Relaxed structures: P6/mmm MgB2(10-10) on P63mc InN(0001)A

4 cells of MgB2(10-10) on 4 of InN(0001)A, with [2-42-3] along [11-20]; the film is strained by +1.4% and −0.1% in the plane and −0.1% along its normal. The learned potential PET-MAD placed the film on the substrate, for up to three pairs of terminations. DFT then relaxed up to 6 Å on each side of the interface, with the rest of the substrate held and the rest of the film rigid, and the same atoms of each slab alone.

The interface (40 B, 32 In, 20 Mg and 32 N atoms), relaxed in r2SCAN+rVV10:
124
Lattice="7.0808 0 0 -3.5404 6.1322 0 0 0 50.4" pbc="T T F"
In 5.3 1.017 7.269
N 5.31 1.019 9.46
N 1.77 1.018 9.675
N -0.001 4.084 9.669
N 3.542 4.084 9.675
In 0.01 2.048 10.137
In 3.529 2.047 10.14
In -1.77 5.106 10.082
In 1.77 5.094 10.139
N -0.009 2.038 12.338
N 3.55 2.038 12.34
N -1.771 5.11 12.324
N 1.77 5.12 12.339
In 1.77 1.017 12.957
In 5.311 1.021 12.989
In -0.004 4.089 12.957
In 3.544 4.089 12.957
N 1.77 1.022 15.146
N 5.311 1.022 15.146
N 0 4.088 15.146
N 3.54 4.088 15.146
In 0 2.044 15.84
In 3.54 2.044 15.84
In -1.77 5.11 15.84
In 1.77 5.11 15.84
N 0 2.044 18.008
N 3.54 2.044 18.008
N -1.77 5.11 18.008
N 1.77 5.11 18.008
In 1.77 1.022 18.702
In 5.311 1.022 18.702
In 0 4.088 18.702
In 3.54 4.088 18.702
N 1.77 1.022 20.869
N 5.311 1.022 20.869
N 0 4.088 20.869
N 3.54 4.088 20.869
In 0 2.044 21.563
In 3.54 2.044 21.563
In -1.77 5.11 21.563
In 1.77 5.11 21.563
N 0 2.044 23.73
N 3.54 2.044 23.73
N -1.77 5.11 23.73
N 1.77 5.11 23.73
In 1.77 1.022 24.425
In 5.311 1.022 24.425
In 0 4.088 24.425
In 3.54 4.088 24.425
N 1.67 0.928 26.618
N 5.389 1.114 26.621
N 3.492 3.91 26.623
N 0.075 4.211 26.616
In -1.839 4.977 27.184
In 1.912 5.21 27.213
In 3.495 1.817 27.301
In 0.048 2.191 27.323
N 3.186 1.031 29.398
N 0.698 2.715 29.38
N -1.954 4.6 29.39
N 2.247 5.349 29.437
In 0.154 4.953 29.726
In 0.974 0.559 29.86
In 3.021 3.372 29.862
B 3.369 1.216 30.895
B 0.612 2.767 30.906
B -1.998 4.33 30.911
B 2.394 5.825 30.885
B 4.668 0.492 31.792
B 2 2.057 31.801
B -0.66 3.591 31.776
B 3.775 5.128 31.796
Mg -0.239 1.292 32.67
Mg 4.244 2.797 32.664
Mg 1.556 4.352 32.713
Mg -1.083 5.884 32.716
B 4.669 0.522 33.526
B 2.022 2.067 33.534
B -0.639 3.598 33.531
B 3.78 5.14 33.537
B 0.676 2.827 34.45
B -1.975 4.352 34.447
B 3.341 1.296 34.453
B 2.46 5.894 34.455
Mg 1.124 0.525 35.321
Mg 5.55 2.056 35.321
Mg 2.897 3.589 35.32
Mg 0.24 5.122 35.329
B 3.336 1.286 36.197
B 0.68 2.819 36.197
B -1.975 4.352 36.197
B 2.451 5.885 36.197
B 4.663 0.519 37.082
B 2.008 2.052 37.082
B -0.647 3.586 37.082
B 3.778 5.119 37.082
Mg -0.205 1.286 37.966
Mg 4.221 2.819 37.966
Mg 1.566 4.352 37.966
Mg -1.09 5.885 37.966
B 4.664 0.52 38.853
B 2.009 2.053 38.853
B -0.646 3.586 38.853
B 3.779 5.119 38.853
B 3.337 1.286 39.706
B 0.682 2.819 39.706
B -1.974 4.352 39.706
B 2.452 5.885 39.706
Mg 1.123 0.521 40.559
Mg 5.549 2.054 40.559
Mg 2.893 3.587 40.559
Mg 0.238 5.12 40.559
B 3.337 1.286 41.507
B 0.682 2.819 41.507
B -1.974 4.353 41.507
B 2.452 5.886 41.507
B 4.666 0.522 42.266
B 2.01 2.055 42.266
B -0.645 3.588 42.266
B 3.781 5.121 42.266
Mg -0.206 1.287 43.193
Mg 4.219 2.82 43.193
Mg 1.564 4.353 43.193
Mg -1.091 5.886 43.193

The strained slab of P6/mmm MgB2(10-10) alone (40 B and 20 Mg atoms), relaxed in r2SCAN+rVV10:
60
Lattice="7.0808 0 0 -3.5404 6.1322 0 0 0 25.6" pbc="T T F"
B 3.335 1.268 6.808
B 0.679 2.801 6.808
B -1.976 4.335 6.808
B 2.45 5.867 6.808
B 4.662 0.502 7.257
B 2.007 2.035 7.257
B -0.648 3.568 7.257
B 3.777 5.101 7.257
Mg -0.206 1.268 8.293
Mg 4.22 2.801 8.293
Mg 1.564 4.334 8.293
Mg -1.091 5.867 8.293
B 4.662 0.502 9.15
B 2.007 2.035 9.15
B -0.648 3.568 9.15
B 3.777 5.101 9.15
B 3.335 1.268 10.003
B 0.679 2.801 10.004
B -1.976 4.334 10.003
B 2.449 5.867 10.004
Mg 1.122 0.502 10.91
Mg 5.547 2.035 10.91
Mg 2.892 3.568 10.91
Mg 0.237 5.101 10.91
B 3.335 1.268 11.777
B 0.679 2.801 11.777
B -1.976 4.334 11.777
B 2.449 5.867 11.777
B 4.662 0.502 12.662
B 2.007 2.035 12.662
B -0.648 3.568 12.662
B 3.777 5.101 12.662
Mg -0.206 1.268 13.547
Mg 4.22 2.801 13.547
Mg 1.564 4.334 13.547
Mg -1.091 5.867 13.547
B 4.663 0.502 14.433
B 2.008 2.035 14.433
B -0.647 3.568 14.433
B 3.778 5.101 14.433
B 3.336 1.268 15.287
B 0.681 2.801 15.287
B -1.975 4.334 15.287
B 2.451 5.867 15.287
Mg 1.122 0.503 16.14
Mg 5.547 2.036 16.14
Mg 2.892 3.569 16.14
Mg 0.237 5.102 16.14
B 3.336 1.269 17.088
B 0.68 2.802 17.088
B -1.975 4.335 17.088
B 2.451 5.868 17.088
B 4.664 0.504 17.847
B 2.009 2.037 17.847
B -0.646 3.57 17.847
B 3.779 5.103 17.847
Mg -0.208 1.27 18.773
Mg 4.218 2.803 18.773
Mg 1.563 4.336 18.773
Mg -1.093 5.869 18.773

The interface (40 B, 32 In, 20 Mg and 32 N atoms), relaxed in r2SCAN+rVV10:
124
Lattice="7.0808 0 0 -3.5404 6.1322 0 0 0 50.4" pbc="T T F"
N 3.545 2.076 7.633
N -1.799 5.09 7.637
N 1.802 5.083 7.641
In 3.544 4.084 8.216
In 1.969 0.907 8.254
In 5.117 0.903 8.252
In -0.001 4.304 8.252
N 1.759 1.03 10.41
N 5.324 1.029 10.407
N 0 4.071 10.409
N 3.54 4.085 10.437
In 0 2.042 11.107
In 3.541 2.064 11.09
In -1.789 5.098 11.088
In 1.789 5.098 11.088
N 0 2.044 13.256
N 3.54 2.044 13.256
N -1.77 5.11 13.256
N 1.77 5.11 13.256
In 1.77 1.022 13.95
In 5.311 1.022 13.95
In 0 4.088 13.95
In 3.54 4.088 13.95
N 1.77 1.022 16.118
N 5.311 1.022 16.118
N 0 4.088 16.118
N 3.54 4.088 16.118
In 0 2.044 16.812
In 3.54 2.044 16.812
In -1.77 5.11 16.812
In 1.77 5.11 16.812
N 0 2.044 18.979
N 3.54 2.044 18.979
N -1.77 5.11 18.979
N 1.77 5.11 18.979
In 1.77 1.022 19.673
In 5.311 1.022 19.673
In 0 4.088 19.673
In 3.54 4.088 19.673
N 1.77 1.022 21.841
N 5.311 1.022 21.841
N 0 4.088 21.841
N 3.54 4.088 21.841
In 0 2.044 22.535
In 3.54 2.044 22.535
In -1.77 5.11 22.535
In 1.77 5.11 22.535
N -0.007 2.049 24.724
N 3.531 2.054 24.693
N -1.783 5.112 24.694
N 1.769 5.112 24.711
In 1.781 1.015 25.385
In 5.284 1.029 25.359
In -0.017 4.108 25.362
In 3.544 4.086 25.397
N 1.785 1.011 27.534
N 5.266 1.033 27.548
N -0.025 4.123 27.554
N 3.547 4.084 27.562
In 0.003 2.042 28.03
In 1.777 5.112 28.101
In 3.507 2.054 28.41
In -1.793 5.134 28.412
N -0.073 2.04 30.328
B 6.328 0.866 30.741
B 3.472 2.041 30.68
B 0.601 3.212 30.748
B -1.835 5.109 30.68
B 4.763 1.318 31.44
B 2.175 2.76 31.434
B -0.572 4.343 31.444
B -3.115 5.863 31.43
Mg 1.695 5.106 32.089
Mg 2.599 0.498 32.281
Mg 4.333 3.585 32.28
Mg -0.079 2.038 32.572
B 4.801 1.258 33.21
B 2.122 2.823 33.207
B -0.502 4.336 33.211
B -3.196 5.873 33.207
B 6.113 0.497 34.101
B 3.463 2.04 34.075
B 0.813 3.581 34.103
B -1.849 5.107 34.075
Mg 1.265 1.264 35
Mg -1.422 2.816 35.001
Mg 3.013 4.343 34.968
Mg 0.37 5.869 34.968
B 6.117 0.507 35.856
B 3.462 2.04 35.856
B 0.807 3.573 35.856
B -1.849 5.106 35.856
B 4.79 1.274 36.74
B 2.134 2.807 36.74
B -0.521 4.34 36.74
B -3.176 5.873 36.74
Mg 2.577 0.507 37.625
Mg -0.078 2.04 37.625
Mg 4.347 3.573 37.625
Mg 1.692 5.106 37.625
B 4.791 1.274 38.511
B 2.135 2.807 38.511
B -0.52 4.34 38.511
B -3.175 5.873 38.511
B 6.119 0.507 39.365
B 3.463 2.04 39.365
B 0.808 3.573 39.365
B -1.847 5.106 39.365
Mg 1.25 1.275 40.218
Mg -1.406 2.808 40.218
Mg 3.02 4.341 40.218
Mg 0.364 5.874 40.218
B 6.119 0.508 41.166
B 3.463 2.041 41.166
B 0.808 3.574 41.166
B -1.847 5.107 41.166
B 4.792 1.276 41.925
B 2.137 2.809 41.925
B -0.519 4.342 41.925
B -3.174 5.875 41.925
Mg 2.575 0.509 42.851
Mg -0.08 2.042 42.851
Mg 4.346 3.575 42.851
Mg 1.69 5.108 42.851

The interface (40 B, 32 In, 20 Mg and 32 N atoms), relaxed in r2SCAN+rVV10:
124
Lattice="7.0808 0 0 -3.5404 6.1322 0 0 0 50.4" pbc="T T F"
N 3.545 2.076 7.665
N -1.799 5.09 7.669
N 1.802 5.083 7.672
In 3.544 4.084 8.248
In 1.969 0.907 8.285
In 5.117 0.903 8.283
In -0.001 4.304 8.284
N 1.759 1.03 10.441
N 5.324 1.029 10.439
N 0 4.071 10.441
N 3.54 4.085 10.469
In 0 2.042 11.138
In 3.541 2.064 11.121
In -1.789 5.098 11.12
In 1.789 5.098 11.119
N 0 2.044 13.287
N 3.54 2.044 13.287
N -1.77 5.11 13.287
N 1.77 5.11 13.287
In 1.77 1.022 13.982
In 5.311 1.022 13.982
In 0 4.088 13.982
In 3.54 4.088 13.982
N 1.77 1.022 16.149
N 5.311 1.022 16.149
N 0 4.088 16.149
N 3.54 4.088 16.149
In 0 2.044 16.843
In 3.54 2.044 16.843
In -1.77 5.11 16.843
In 1.77 5.11 16.843
N 0 2.044 19.01
N 3.54 2.044 19.01
N -1.77 5.11 19.01
N 1.77 5.11 19.01
In 1.77 1.022 19.705
In 5.311 1.022 19.705
In 0 4.088 19.705
In 3.54 4.088 19.705
N 1.77 1.022 21.872
N 5.311 1.022 21.872
N 0 4.088 21.872
N 3.54 4.088 21.872
In 0 2.044 22.566
In 3.54 2.044 22.566
In -1.77 5.11 22.566
In 1.77 5.11 22.566
N 3.554 2.05 24.732
N -1.764 5.103 24.732
N 1.769 5.119 24.729
N -0.011 2.058 24.756
In 1.779 1.022 25.361
In 5.304 1.014 25.426
In 0.011 4.111 25.425
In 3.535 4.096 25.402
N 1.786 1.02 27.511
N 5.305 1.001 27.628
N 0.029 4.133 27.626
N 3.532 4.098 27.557
In 0.026 2.051 28.131
In 3.516 2.055 28.299
In -1.789 5.134 28.303
In 1.813 5.105 28.427
N 0.033 2.066 30.315
Mg 5 1.414 30.751
Mg 2.208 2.74 30.813
Mg -0.436 4.245 30.76
Mg -2.987 6.005 30.812
B 1.831 5.132 31.649
B 0.055 2.068 31.804
B 2.708 0.543 31.913
B 4.499 3.597 31.918
B 3.158 4.371 32.432
B 0.508 5.901 32.421
B 1.391 1.302 32.604
B -1.268 2.837 32.609
Mg 6.246 0.522 33.499
Mg 3.605 2.07 33.536
Mg 0.954 3.62 33.498
Mg -1.706 5.135 33.536
B 1.401 1.298 34.405
B -1.278 2.845 34.406
B 3.164 4.368 34.364
B 0.5 5.906 34.363
B 2.722 0.535 35.23
B 0.063 2.07 35.228
B 4.483 3.607 35.232
B 1.831 5.137 35.182
Mg 4.93 1.304 36.13
Mg 2.275 2.837 36.13
Mg -0.381 4.37 36.13
Mg -3.036 5.904 36.13
B 2.717 0.538 37.014
B 0.062 2.071 37.014
B 4.487 3.604 37.014
B 1.832 5.137 37.014
B 1.389 1.304 37.899
B -1.266 2.837 37.899
B 3.16 4.37 37.899
B 0.504 5.904 37.899
Mg 6.256 0.538 38.75
Mg 3.6 2.071 38.75
Mg 0.945 3.605 38.75
Mg -1.71 5.138 38.75
B 1.39 1.305 39.658
B -1.265 2.838 39.658
B 3.16 4.372 39.658
B 0.505 5.905 39.658
B 2.718 0.538 40.51
B 0.063 2.071 40.51
B 4.488 3.604 40.51
B 1.833 5.137 40.51
Mg 4.93 1.306 41.35
Mg 2.275 2.839 41.35
Mg -0.381 4.372 41.35
Mg -3.036 5.905 41.35
B 2.719 0.539 42.375
B 0.064 2.072 42.375
B 4.489 3.605 42.375
B 1.834 5.138 42.375
B 1.392 1.306 42.85
B -1.263 2.839 42.85
B 3.162 4.372 42.85
B 0.507 5.905 42.85

The strained slab of P6/mmm MgB2(10-10) alone (40 B and 20 Mg atoms), relaxed in r2SCAN+rVV10:
60
Lattice="7.0808 0 0 -3.5404 6.1322 0 0 0 25.6" pbc="T T F"
Mg 4.929 1.315 6.726
Mg 2.274 2.848 6.726
Mg -0.381 4.382 6.726
Mg -3.036 5.915 6.726
B 2.717 0.549 7.721
B 0.061 2.082 7.72
B 4.487 3.615 7.72
B 1.832 5.148 7.72
B 1.389 1.316 8.469
B -1.267 2.849 8.469
B 3.159 4.382 8.469
B 0.504 5.915 8.469
Mg 6.257 0.549 9.414
Mg 3.602 2.082 9.414
Mg 0.946 3.615 9.414
Mg -1.709 5.148 9.414
B 1.389 1.315 10.29
B -1.266 2.848 10.29
B 3.159 4.382 10.29
B 0.504 5.915 10.29
B 2.716 0.549 11.159
B 0.061 2.082 11.159
B 4.487 3.615 11.159
B 1.831 5.148 11.159
Mg 4.929 1.315 12.053
Mg 2.274 2.848 12.053
Mg -0.382 4.381 12.053
Mg -3.037 5.915 12.053
B 2.716 0.549 12.937
B 0.061 2.082 12.937
B 4.487 3.615 12.937
B 1.831 5.148 12.937
B 1.389 1.315 13.822
B -1.267 2.848 13.822
B 3.159 4.381 13.822
B 0.504 5.915 13.822
Mg 6.255 0.549 14.673
Mg 3.6 2.082 14.673
Mg 0.944 3.615 14.673
Mg -1.711 5.148 14.673
B 1.389 1.316 15.581
B -1.266 2.849 15.581
B 3.159 4.382 15.581
B 0.504 5.916 15.581
B 2.717 0.549 16.433
B 0.062 2.082 16.433
B 4.488 3.615 16.433
B 1.832 5.148 16.433
Mg 4.929 1.317 17.273
Mg 2.274 2.849 17.273
Mg -0.382 4.383 17.273
Mg -3.037 5.916 17.273
B 2.718 0.55 18.298
B 0.063 2.083 18.298
B 4.488 3.616 18.298
B 1.833 5.149 18.298
B 1.391 1.317 18.773
B -1.264 2.85 18.773
B 3.161 4.383 18.773
B 0.506 5.916 18.773
